Relaxed structures from a DFT study of Te on Ge's site at the intrinsic stacking fault on (111) in Ge (Fd-3m)

They can include metastable forms, forms that only their symmetry keeps from distorting, and reference structures, such as a clean host or a free molecule. Many lattices were held, and may come from another functional. Learned potentials proposed many of the starting structures, and made any amorphous part.

A periodic cell with the fault and a point defect at one site (191 Ge and 1 Te atoms), relaxed in r2SCAN:
192
Lattice="12.0491 -6.9566 0 0 13.9131 0 0 0 26.2725" pbc="T T T"
Ge 6.023 -3.478 2.433
Ge 10.043 -3.479 2.436
Ge 0.001 -0.001 2.436
Ge 4.017 0 2.437
Ge 8.033 -0.001 2.434
Ge 2.009 3.477 2.437
Ge 6.025 3.477 2.438
Ge 10.041 3.477 2.433
Ge 0 6.954 2.433
Ge 4.016 6.956 2.434
Ge 8.032 6.955 2.433
Ge 2.01 10.435 2.436
Ge 8.034 -4.637 3.246
Ge 0.002 9.274 3.247
Ge 2.009 -1.159 3.255
Ge 6.026 -1.16 3.254
Ge 10.041 -1.159 3.252
Ge 0.001 2.318 3.255
Ge 4.018 2.319 3.259
Ge 8.034 2.317 3.252
Ge 2.009 5.797 3.254
Ge 6.025 5.798 3.253
Ge 10.042 5.796 3.252
Ge 4.017 9.274 3.252
Ge 8.029 -4.632 5.703
Ge 2.014 -1.159 5.714
Ge 6.026 -1.159 5.713
Ge 10.041 -1.158 5.709
Ge 0.004 2.322 5.714
Ge 4.024 2.322 5.719
Ge 8.035 2.317 5.71
Ge 2.01 5.797 5.713
Ge 6.025 5.799 5.71
Ge 10.038 5.795 5.712
Ge 0.004 9.269 5.703
Ge 4.018 9.273 5.709
Ge 10.039 -5.794 6.517
Ge 4.02 -2.323 6.53
Ge 8.035 -2.318 6.529
Ge 2.012 1.161 6.529
Ge 6.032 1.159 6.536
Ge 10.046 1.16 6.526
Ge -0.001 4.642 6.53
Ge 4.021 4.643 6.536
Ge 8.03 4.635 6.527
Ge 2.011 8.116 6.53
Ge 6.028 8.119 6.526
Ge 0.002 11.59 6.517
Ge 4.023 -2.315 8.985
Ge 8.031 -2.316 8.985
Ge 10.046 1.148 8.98
Ge 2.029 1.171 8.989
Ge 6.036 1.16 8.993
Ge 0.007 4.641 8.985
Ge 4.023 4.646 8.993
Ge 8.021 4.63 8.982
Ge 12.047 4.588 8.977
Ge 2.01 8.113 8.986
Ge 6.017 8.125 8.98
Ge 9.997 8.139 8.976
Ge 12.026 6.943 9.659
Ge 6.029 -3.474 9.821
Ge 10.045 -3.463 9.814
Ge 4.031 -0.002 9.812
Ge 8.049 -0.004 9.817
Ge 2.014 3.491 9.812
Ge 6.022 3.476 9.828
Ge 10.025 3.465 9.803
Ge 8.014 6.949 9.803
Ge 0.007 6.957 9.821
Ge 4.021 6.971 9.817
Ge 2.024 10.43 9.815
Ge 6.045 -3.456 12.298
Ge 10.043 -3.45 12.29
Ge 4.071 -0.036 12.277
Ge 8.113 0.002 12.289
Ge 2.005 3.542 12.277
Ge 5.996 3.461 12.307
Ge 9.99 3.454 12.274
Ge 7.987 6.924 12.274
Ge 0.03 6.963 12.298
Ge 4.059 7.023 12.29
Ge 2.034 10.422 12.29
Te 0.152 0.088 12.353
Ge 4.028 -2.327 13.141
Ge 8.043 -2.301 13.129
Ge 6.086 1.118 13.093
Ge 10.09 1.155 13.13
Ge 8.005 4.621 13.127
Ge -0.001 4.651 13.141
Ge 4.011 4.71 13.093
Ge 2.03 8.115 13.129
Ge 6.045 8.16 13.131
Ge 12.021 4.487 13.158
Ge 9.897 8.167 13.158
Ge 3.029 1.748 13.554
Ge 4.012 -2.314 15.618
Ge 8.026 -2.318 15.602
Ge 10.031 1.144 15.603
Ge 5.989 1.151 15.569
Ge 0.003 4.631 15.617
Ge 3.992 4.61 15.569
Ge 8.017 4.629 15.602
Ge 12.03 4.614 15.629
Ge 2.006 8.11 15.602
Ge 6.006 8.115 15.604
Ge 10.011 8.111 15.629
Ge 2.007 1.158 15.651
Ge 10.034 -3.472 16.423
Ge 8.006 0.004 16.412
Ge 12.045 -0.002 16.422
Ge 6.003 3.465 16.399
Ge 10.018 3.459 16.425
Ge 4.006 6.931 16.412
Ge 8.005 6.946 16.425
Ge 12.027 6.944 16.412
Ge 2.01 10.425 16.423
Ge 6.021 10.432 16.423
Ge 4.008 -0.003 16.467
Ge 2.002 3.472 16.467
Ge 10.036 -3.482 18.882
Ge 4.028 -0.013 18.91
Ge 8.03 -0.005 18.871
Ge 12.047 -0.003 18.881
Ge 2.003 3.495 18.91
Ge 6.014 3.472 18.862
Ge 10.031 3.474 18.883
Ge 8.024 6.949 18.883
Ge 12.035 6.948 18.878
Ge 4.011 6.956 18.872
Ge 2.003 10.432 18.882
Ge 6.022 10.434 18.881
Ge 12.045 -4.642 19.697
Ge 6.034 -1.167 19.715
Ge 10.037 -1.16 19.695
Ge 4.013 2.317 19.702
Ge 8.021 2.313 19.692
Ge 12.043 2.316 19.696
Ge 2.007 5.809 19.715
Ge 6.014 5.789 19.692
Ge 10.032 5.791 19.704
Ge 4.014 9.272 19.695
Ge 8.028 9.271 19.696
Ge 2.003 12.752 19.697
Ge 12.043 -4.644 22.156
Ge 6.029 -1.166 22.168
Ge 10.038 -1.164 22.154
Ge 4.015 2.318 22.158
Ge 8.027 2.315 22.151
Ge 12.045 2.317 22.156
Ge 2.006 5.803 22.168
Ge 6.019 5.793 22.152
Ge 10.032 5.791 22.161
Ge 4.012 9.274 22.155
Ge 8.029 9.271 22.156
Ge 2.001 12.751 22.156
Ge 8.035 -2.325 22.98
Ge 12.047 -2.322 22.972
Ge 2.006 1.158 22.972
Ge 6.022 1.157 22.976
Ge 10.036 1.157 22.97
Ge 4.014 4.636 22.976
Ge 8.025 4.632 22.975
Ge 12.044 4.635 22.975
Ge 2.005 8.12 22.98
Ge 6.021 8.112 22.971
Ge 10.037 8.112 22.975
Ge 4.013 11.593 22.972
Ge 8.034 -2.323 25.436
Ge 2.006 1.157 25.431
Ge 6.024 1.158 25.433
Ge 10.039 1.157 25.43
Ge -0.001 4.634 25.431
Ge 4.015 4.637 25.434
Ge 8.029 4.634 25.432
Ge 12.046 4.635 25.433
Ge 2.006 8.118 25.436
Ge 6.022 8.114 25.43
Ge 10.039 8.113 25.433
Ge 4.014 11.593 25.431
Ge 8.032 -0.002 26.249
Ge 12.048 -0.002 26.247
Ge 10.038 3.476 26.248
Ge 4.015 6.956 26.249
Ge 8.031 6.953 26.248
Ge 12.048 6.955 26.25
Ge 6.023 10.433 26.248
Ge 10.042 -3.481 26.252
Ge 4.015 -0.001 26.25
Ge 2.008 3.476 26.251
Ge 6.022 3.476 26.253
Ge 2.007 10.436 26.252

A periodic cell with the fault and a point defect at one site (191 Ge and 1 Te atoms), relaxed in r2SCAN:
192
Lattice="12.0491 -6.9566 0 0 13.9131 0 0 0 26.2725" pbc="T T T"
Ge 10.042 -3.481 2.433
Ge 4.018 -0.003 2.433
Ge 8.034 -0.003 2.436
Ge 2.009 3.475 2.433
Ge 6.031 3.478 2.429
Ge 10.043 3.475 2.434
Ge 0.001 6.949 2.43
Ge 4.018 6.953 2.435
Ge 8.035 6.954 2.434
Ge 2.009 10.432 2.433
Ge 6.022 10.434 2.43
Ge 0.001 13.91 2.437
Ge 4.023 2.319 3.241
Ge 0.002 9.267 3.244
Ge 8.03 9.275 3.244
Ge 6.025 -1.161 3.253
Ge 10.042 -1.163 3.252
Ge 0.002 2.317 3.253
Ge 8.036 2.317 3.253
Ge 2.01 5.793 3.252
Ge 6.028 5.796 3.252
Ge 10.043 5.794 3.255
Ge 4.017 9.273 3.252
Ge 2.011 12.751 3.254
Ge 8.024 -4.632 5.7
Ge 2.014 -1.162 5.714
Ge 6.027 -1.159 5.711
Ge 10.043 -1.162 5.71
Ge 0.003 2.319 5.713
Ge 4.033 2.325 5.696
Ge 8.038 2.317 5.711
Ge 2.012 5.793 5.71
Ge 6.029 5.797 5.711
Ge 10.042 5.794 5.715
Ge 0.004 9.259 5.699
Ge 4.018 9.273 5.71
Ge 10.034 -5.793 6.512
Ge 4.022 -2.322 6.531
Ge 8.033 -2.317 6.527
Ge 2.024 1.165 6.508
Ge 6.031 1.16 6.526
Ge 10.044 1.154 6.528
Ge 0.003 4.638 6.531
Ge 4.023 4.638 6.526
Ge 8.034 4.635 6.531
Ge 2.013 8.11 6.526
Ge 6.025 8.116 6.528
Ge 0.004 11.581 6.511
Ge 8.025 -2.314 8.983
Ge 10.042 1.146 8.986
Ge 2.052 1.181 8.963
Ge 6.035 1.162 8.983
Ge -0.001 4.641 8.989
Ge 4.026 4.64 8.982
Ge 8.028 4.631 8.989
Ge 2.011 8.102 8.982
Ge 6.016 8.118 8.985
Ge 10.004 8.135 8.968
Ge 0.002 11.545 8.967
Ge 4.022 11.588 8.989
Ge 0.007 -0.002 9.568
Ge 6.029 -3.48 9.821
Ge 10.034 -3.467 9.809
Ge 4.034 -0.004 9.806
Ge 8.034 -0.002 9.816
Ge 2.015 3.491 9.806
Ge 6.023 3.475 9.822
Ge 10.033 3.464 9.809
Ge 0.003 6.956 9.821
Ge 4.018 6.953 9.815
Ge 8.02 6.952 9.809
Ge 2.019 10.418 9.808
Ge 6.034 -3.484 12.299
Ge 10.016 -3.409 12.279
Ge 4.079 -0.018 12.277
Ge 8.028 -0.001 12.29
Ge 9.998 3.429 12.28
Ge 2.026 3.538 12.277
Ge 6.02 3.474 12.3
Ge 7.969 6.94 12.28
Ge 0.001 6.963 12.3
Ge 4.013 6.951 12.289
Te 12.045 6.957 12.317
Ge 2.059 10.377 12.279
Ge 4.026 -2.325 13.134
Ge 8.013 -2.297 13.13
Ge 10.033 1.137 13.125
Ge 6.047 1.162 13.128
Ge 0.001 4.645 13.134
Ge 8.03 4.634 13.136
Ge 4.031 4.654 13.127
Ge 2.017 8.086 13.129
Ge 6.002 8.116 13.124
Ge 9.772 -5.635 13.209
Ge 2.268 1.307 13.204
Ge 0.009 11.285 13.205
Ge 4.02 -2.322 15.611
Ge 8.028 -2.319 15.599
Ge 2.044 1.177 15.636
Ge 6.027 1.156 15.598
Ge 10.039 1.157 15.598
Ge 0.001 4.639 15.611
Ge 4.016 4.638 15.598
Ge 8.029 4.633 15.612
Ge 2.008 8.109 15.599
Ge 6.023 8.112 15.596
Ge 9.995 8.14 15.637
Ge 0.001 11.541 15.636
Ge 10.037 -3.459 16.439
Ge 4.035 -0.009 16.438
Ge 8.033 -0.002 16.421
Ge 12.048 0.003 16.422
Ge 2.012 3.494 16.437
Ge 6.019 3.472 16.422
Ge 10.026 3.463 16.439
Ge 8.013 6.947 16.44
Ge 4.017 6.954 16.42
Ge 12.044 6.952 16.368
Ge 2.025 10.418 16.439
Ge 6.029 10.428 16.421
Ge 12.044 6.951 18.85
Ge 10.039 -3.474 18.892
Ge 4.019 -0.008 18.891
Ge 8.03 -0.003 18.88
Ge 12.046 -0.003 18.88
Ge 2.005 3.48 18.89
Ge 6.021 3.473 18.881
Ge 10.032 3.471 18.892
Ge 8.024 6.948 18.892
Ge 4.014 6.952 18.879
Ge 2.013 10.428 18.892
Ge 6.023 10.43 18.88
Ge 12.046 -4.648 19.689
Ge 6.028 -1.166 19.702
Ge 10.038 -1.156 19.705
Ge 4.014 2.315 19.699
Ge 8.025 2.312 19.704
Ge 12.048 2.315 19.699
Ge 2.007 5.799 19.701
Ge 6.016 5.79 19.704
Ge 10.043 5.796 19.691
Ge 4.019 9.267 19.704
Ge 8.031 9.272 19.698
Ge 2 12.753 19.69
Ge -0.001 2.312 22.148
Ge 10.044 5.795 22.149
Ge 2.004 12.752 22.149
Ge 6.026 -1.164 22.158
Ge 10.039 -1.16 22.16
Ge 4.016 2.315 22.156
Ge 8.03 2.314 22.159
Ge 2.008 5.796 22.157
Ge 6.022 5.792 22.159
Ge 0 9.272 22.156
Ge 4.018 9.27 22.159
Ge 8.032 9.272 22.156
Ge 8.033 -2.322 22.975
Ge 2.007 1.156 22.971
Ge 6.023 1.155 22.975
Ge 10.041 1.158 22.976
Ge 0 4.632 22.967
Ge 4.015 4.634 22.975
Ge 8.035 4.636 22.969
Ge 2.008 8.114 22.975
Ge 6.026 8.112 22.975
Ge 10.042 8.112 22.971
Ge 0 11.592 22.971
Ge 4.014 11.592 22.968
Ge 8.033 -2.322 25.433
Ge 2.008 1.156 25.43
Ge 6.024 1.156 25.433
Ge 10.041 1.157 25.433
Ge 0 4.633 25.425
Ge 4.016 4.634 25.432
Ge 8.035 4.635 25.426
Ge 2.008 8.113 25.433
Ge 6.026 8.112 25.433
Ge 10.042 8.112 25.43
Ge 0.001 11.592 25.43
Ge 4.015 11.592 25.426
Ge 10.043 -3.482 26.248
Ge 4.016 -0.004 26.248
Ge 2.008 3.475 26.247
Ge 6.028 3.477 26.245
Ge 10.042 3.477 26.249
Ge 0.001 6.951 26.245
Ge 4.018 6.953 26.25
Ge 8.036 6.953 26.248
Ge 2.009 10.433 26.248
Ge 6.023 10.433 26.246
Ge 0.001 13.91 26.25
Ge 8.033 -0.003 26.25

A periodic cell with the fault and a point defect at one site (191 Ge and 1 Te atoms), relaxed in r2SCAN:
192
Lattice="12.0491 -6.9566 0 0 13.9131 0 0 0 26.2725" pbc="T T T"
Ge 12.045 -6.954 2.441
Ge 6.016 -3.473 2.44
Ge 10.034 -3.475 2.439
Ge 4.014 0.002 2.438
Ge 8.027 0.003 2.444
Ge 12.043 -0.007 2.432
Ge 2.004 3.481 2.44
Ge 6.029 3.487 2.432
Ge 10.037 3.481 2.44
Ge 4.011 6.961 2.444
Ge 8.027 6.961 2.439
Ge 2.005 10.435 2.438
Ge 4.022 2.327 3.24
Ge 12.046 2.311 3.241
Ge 8.024 -4.632 3.254
Ge 12.043 -4.634 3.257
Ge 2.007 -1.158 3.254
Ge 6.019 -1.156 3.265
Ge 10.034 -1.158 3.26
Ge 8.03 2.323 3.26
Ge 2.004 5.799 3.26
Ge 6.021 5.803 3.26
Ge 10.036 5.802 3.258
Ge 4.012 9.28 3.265
Ge 8.019 -4.629 5.711
Ge 12.04 -4.63 5.716
Ge 2.008 -1.16 5.712
Ge 6.018 -1.157 5.725
Ge 10.03 -1.159 5.72
Ge 4.036 2.332 5.692
Ge 8.031 2.324 5.719
Ge 12.048 2.296 5.692
Ge 2.003 5.797 5.719
Ge 6.019 5.806 5.72
Ge 10.03 5.801 5.716
Ge 4.011 9.28 5.726
Ge 10.027 -5.788 6.53
Ge 8.025 -2.316 6.547
Ge 12.041 -2.313 6.538
Ge 2.026 1.178 6.485
Ge 6.026 1.164 6.54
Ge 10.038 1.161 6.535
Ge 4.014 4.641 6.535
Ge 8.024 4.643 6.539
Ge 12.042 4.614 6.485
Ge 2.006 8.114 6.54
Ge 6.019 8.122 6.546
Ge 4.011 -2.315 6.552
Ge 2.049 1.191 8.932
Ge 12.041 4.584 8.933
Ge 9.94 -5.739 8.996
Ge 4.009 -2.316 9.015
Ge 8.017 -2.308 9.006
Ge 12.025 -2.312 8.995
Ge 6.014 1.167 8.998
Ge 10.033 1.158 8.994
Ge 4.013 4.644 8.994
Ge 8.014 4.653 8.996
Ge 1.995 8.119 8.999
Ge 6.006 8.122 9.005
Ge 12.017 -6.938 9.506
Ge 6.017 -3.475 9.838
Ge 4.011 0.003 9.836
Ge 8.024 0.012 9.823
Ge 12.041 0.003 9.824
Ge 1.994 3.496 9.803
Ge 6.017 3.483 9.824
Ge 10.019 3.481 9.803
Ge 4.002 6.958 9.823
Ge 2.002 10.436 9.836
Ge 10.021 -3.441 9.862
Ge 7.99 6.955 9.862
Te 0.782 -0.452 11.944
Ge 6.023 -3.479 12.316
Ge 10 -3.549 12.333
Ge 4.146 0.015 12.313
Ge 8.074 -0.01 12.295
Ge 6.035 3.48 12.298
Ge 9.957 3.46 12.278
Ge 1.982 3.559 12.279
Ge 0.005 6.943 12.299
Ge 4.05 6.93 12.295
Ge 8.077 7.026 12.334
Ge 2.057 10.315 12.314
Ge 10.233 -5.907 13.043
Ge 8.036 -2.318 13.126
Ge 11.982 -2.325 13.125
Ge 10.057 1.148 13.127
Ge 6.123 1.178 13.14
Ge 4.032 4.631 13.126
Ge 8.002 4.695 13.125
Ge 2.042 8.019 13.14
Ge 6.027 8.111 13.127
Ge 4.011 11.595 13.133
Ge 2.263 1.315 13.216
Ge 12.039 4.339 13.217
Ge 9.986 -5.766 15.522
Ge 4.017 -2.32 15.61
Ge 8.033 -2.316 15.602
Ge 12.033 -2.322 15.603
Ge 6.037 1.168 15.612
Ge 10.038 1.158 15.606
Ge 4.017 4.64 15.606
Ge 8.027 4.652 15.603
Ge 2.007 8.099 15.612
Ge 6.022 8.115 15.603
Ge 1.999 1.161 15.667
Ge 12.043 4.644 15.668
Ge 11.982 -6.918 16.403
Ge 6.028 -3.479 16.427
Ge 10.031 -3.487 16.433
Ge 4.028 -0.001 16.435
Ge 8.033 -0.003 16.435
Ge 12.044 -0.005 16.432
Ge 2.003 3.498 16.435
Ge 6.027 3.486 16.432
Ge 10.022 3.475 16.436
Ge 4.02 6.958 16.435
Ge 8.035 6.97 16.433
Ge 2.016 10.424 16.436
Ge 12.046 -6.956 18.867
Ge 6.023 -3.478 18.883
Ge 10.036 -3.474 18.884
Ge 4.02 0 18.891
Ge 8.034 0 18.89
Ge 12.043 -0.001 18.888
Ge 2.003 3.484 18.892
Ge 6.021 3.483 18.888
Ge 10.032 3.478 18.892
Ge 4.017 6.954 18.89
Ge 8.025 6.957 18.885
Ge 2.009 10.429 18.891
Ge 8.031 -4.637 19.703
Ge 12.043 -4.638 19.697
Ge 2.005 -1.158 19.693
Ge 6.027 -1.161 19.705
Ge 10.039 -1.159 19.711
Ge 4.014 2.322 19.703
Ge 8.026 2.318 19.707
Ge 12.045 2.319 19.703
Ge 2.006 5.803 19.707
Ge 6.023 5.799 19.711
Ge 10.038 5.802 19.697
Ge 4.019 9.274 19.706
Ge 8.029 -4.636 22.161
Ge 12.046 -4.638 22.156
Ge 2.003 -1.157 22.155
Ge 6.023 -1.158 22.163
Ge 10.037 -1.157 22.167
Ge 4.013 2.322 22.162
Ge 8.028 2.32 22.164
Ge 12.045 2.32 22.162
Ge 2.004 5.8 22.164
Ge 6.02 5.799 22.167
Ge 10.04 5.8 22.156
Ge 4.014 9.276 22.163
Ge 10.038 -5.795 22.977
Ge 4.012 -2.316 22.975
Ge 8.029 -2.318 22.982
Ge 12.046 -2.319 22.976
Ge 2.005 1.161 22.977
Ge 6.021 1.161 22.98
Ge 10.037 1.162 22.983
Ge 4.012 4.64 22.983
Ge 8.032 4.641 22.976
Ge 12.047 4.64 22.977
Ge 2.005 8.118 22.98
Ge 6.022 8.119 22.982
Ge 10.037 -5.795 25.436
Ge 4.011 -2.316 25.432
Ge 8.027 -2.317 25.439
Ge 12.045 -2.321 25.432
Ge 2.004 1.161 25.436
Ge 6.021 1.163 25.438
Ge 10.036 1.162 25.44
Ge 4.011 4.641 25.44
Ge 8.033 4.643 25.433
Ge 12.046 4.64 25.436
Ge 2.003 8.117 25.438
Ge 6.02 8.119 25.439
Ge 12.044 -0.003 26.249
Ge 6.025 3.485 26.249
Ge 12.046 -6.954 26.254
Ge 6.018 -3.474 26.255
Ge 10.036 -3.476 26.254
Ge 4.013 0.002 26.253
Ge 8.028 0.003 26.258
Ge 2.004 3.48 26.255
Ge 10.038 3.482 26.255
Ge 4.012 6.96 26.258
Ge 8.029 6.96 26.254
Ge 2.006 10.437 26.253

A periodic cell with the fault and a point defect at one site (191 Ge and 1 Te atoms), relaxed in r2SCAN:
192
Lattice="12.0491 -6.9566 0 0 13.9131 0 0 0 26.2725" pbc="T T T"
Ge 6.026 -3.47 2.431
Ge 10.05 -3.479 2.433
Ge 0.011 0.006 2.436
Ge 4.025 0.009 2.433
Ge 8.039 0.002 2.436
Ge 2.021 3.481 2.432
Ge 6.035 3.484 2.426
Ge 10.046 3.481 2.434
Ge 0.008 6.952 2.43
Ge 4.022 6.96 2.436
Ge 8.038 6.959 2.434
Ge 2.013 10.443 2.433
Ge 8.033 -4.632 3.241
Ge 10.048 -1.161 3.248
Ge 4.033 2.328 3.249
Ge 0.006 9.272 3.241
Ge 4.019 9.281 3.248
Ge 2.02 -1.151 3.255
Ge 6.03 -1.154 3.256
Ge 0.014 2.324 3.255
Ge 8.039 2.323 3.252
Ge 2.016 5.799 3.256
Ge 6.032 5.8 3.252
Ge 10.051 5.802 3.252
Ge 8.023 -4.627 5.699
Ge 6.025 -1.153 5.716
Ge 10.048 -1.164 5.705
Ge 2.038 -1.112 5.712
Ge 0.056 2.32 5.712
Ge 4.018 2.32 5.703
Ge 8.035 2.313 5.711
Ge 2.014 5.794 5.716
Ge 6.021 5.801 5.711
Ge 10.032 5.791 5.713
Ge 0.004 9.261 5.699
Ge 4.016 9.283 5.705
Ge 10.063 -5.778 6.462
Ge 4.018 -2.316 6.534
Ge 8.036 -2.313 6.53
Ge 10.041 1.15 6.525
Ge 6.025 1.167 6.534
Ge 0.004 4.637 6.534
Ge 4.023 4.634 6.534
Ge 8.025 4.633 6.531
Ge 2.015 8.116 6.529
Ge 6.017 8.12 6.525
Ge 0.028 11.603 6.462
Ge 2.045 1.18 6.61
Ge 9.79 -5.64 8.894
Ge 0.011 11.298 8.894
Ge 4.04 -2.269 8.993
Ge 8.009 -2.325 8.99
Ge 10.005 1.07 8.98
Ge 6.013 1.156 8.991
Ge 0.056 4.633 8.993
Ge 4.008 4.629 8.991
Ge 8.031 4.636 8.987
Ge 1.992 8.098 8.99
Ge 5.93 8.129 8.98
Ge 1.8 1.039 9.071
Ge 10.058 -3.399 9.833
Ge 7.996 -0.025 9.816
Ge 12.042 -0.012 9.818
Ge 3.965 0.063 9.776
Ge 2.037 3.401 9.776
Ge 9.993 3.367 9.801
Ge 6.022 3.477 9.804
Ge 3.976 6.937 9.816
Ge 7.913 6.971 9.8
Ge 2.086 10.409 9.834
Ge 6.01 10.434 9.818
Te 11.274 6.509 10.171
Ge 2.028 3.515 12.25
Ge 6.032 -3.474 12.293
Ge 10.054 -3.463 12.309
Ge 4.059 -0.002 12.25
Ge 8.046 0.002 12.289
Ge 6.032 3.482 12.28
Ge 10.049 3.48 12.279
Ge 0.008 6.96 12.292
Ge 4.025 6.967 12.289
Ge 8.038 6.962 12.279
Ge 2.028 10.439 12.309
Ge 0.038 0.022 12.602
Ge 4.032 -2.304 13.123
Ge 8.036 -2.312 13.122
Ge 2.112 1.219 13.122
Ge 6.041 1.164 13.112
Ge 10.05 1.162 13.118
Ge 0.021 4.644 13.122
Ge 4.028 4.649 13.112
Ge 8.04 4.642 13.103
Ge 2.016 8.115 13.122
Ge 6.031 8.122 13.118
Ge 10.001 -5.767 13.183
Ge 0.006 11.544 13.184
Ge 10.024 -5.782 15.649
Ge 4.023 -2.312 15.599
Ge 8.035 -2.315 15.599
Ge 2.027 1.17 15.605
Ge 6.031 1.164 15.589
Ge 10.044 1.154 15.595
Ge 0.01 4.64 15.599
Ge 4.024 4.641 15.589
Ge 8.042 4.643 15.586
Ge 2.013 8.116 15.599
Ge 6.022 8.121 15.595
Ge 0.004 11.571 15.649
Ge 6.03 -3.475 16.422
Ge 10.047 -3.458 16.437
Ge 0.007 0.004 16.418
Ge 4.029 0.004 16.427
Ge 8.035 0.003 16.42
Ge 2.018 3.487 16.426
Ge 6.033 3.483 16.412
Ge 10.033 3.468 16.434
Ge 0.006 6.959 16.422
Ge 4.021 6.957 16.42
Ge 8.02 6.955 16.434
Ge 2.028 10.429 16.437
Ge 6.031 -3.475 18.879
Ge 10.047 -3.468 18.889
Ge 0.01 0.005 18.876
Ge 4.026 0.003 18.881
Ge 8.038 0.003 18.877
Ge 2.016 3.485 18.881
Ge 6.031 3.482 18.872
Ge 10.041 3.478 18.887
Ge 0.006 6.96 18.878
Ge 4.022 6.959 18.877
Ge 8.032 6.956 18.886
Ge 2.02 10.435 18.89
Ge 8.039 -4.634 19.697
Ge 2.017 -1.156 19.697
Ge 6.033 -1.156 19.698
Ge 10.047 -1.15 19.702
Ge 0.008 2.325 19.696
Ge 4.025 2.324 19.695
Ge 8.034 2.32 19.7
Ge 2.015 5.803 19.698
Ge 6.027 5.797 19.7
Ge 10.049 5.801 19.691
Ge 0.006 9.278 19.697
Ge 4.028 9.275 19.702
Ge 10.05 5.802 22.149
Ge 8.039 -4.634 22.155
Ge 2.015 -1.155 22.155
Ge 6.032 -1.156 22.156
Ge 10.047 -1.153 22.159
Ge 0.008 2.322 22.155
Ge 4.024 2.323 22.154
Ge 8.037 2.321 22.157
Ge 2.015 5.802 22.156
Ge 6.03 5.799 22.157
Ge 0.007 9.279 22.156
Ge 4.025 9.277 22.159
Ge 10.049 -5.794 22.971
Ge 4.024 -2.315 22.972
Ge 8.04 -2.315 22.975
Ge 2.017 1.164 22.973
Ge 6.031 1.163 22.974
Ge 10.048 1.165 22.976
Ge 0.008 4.642 22.972
Ge 4.023 4.641 22.974
Ge 8.042 4.643 22.968
Ge 2.016 8.12 22.975
Ge 6.033 8.118 22.976
Ge 0.007 11.599 22.971
Ge 10.048 -5.794 25.429
Ge 4.022 -2.314 25.429
Ge 8.04 -2.316 25.432
Ge 2.016 1.164 25.432
Ge 6.032 1.164 25.431
Ge 10.048 1.164 25.433
Ge 0.008 4.639 25.429
Ge 4.025 4.641 25.43
Ge 8.043 4.643 25.424
Ge 2.015 8.12 25.432
Ge 6.032 8.119 25.433
Ge 0.007 11.599 25.429
Ge 6.03 -3.473 26.246
Ge 10.049 -3.476 26.248
Ge 0.008 0.004 26.249
Ge 4.025 0.005 26.248
Ge 8.04 0.004 26.25
Ge 2.017 3.483 26.248
Ge 6.037 3.485 26.242
Ge 10.048 3.484 26.248
Ge 0.008 6.958 26.246
Ge 4.024 6.96 26.25
Ge 8.042 6.959 26.248
Ge 2.014 10.44 26.248
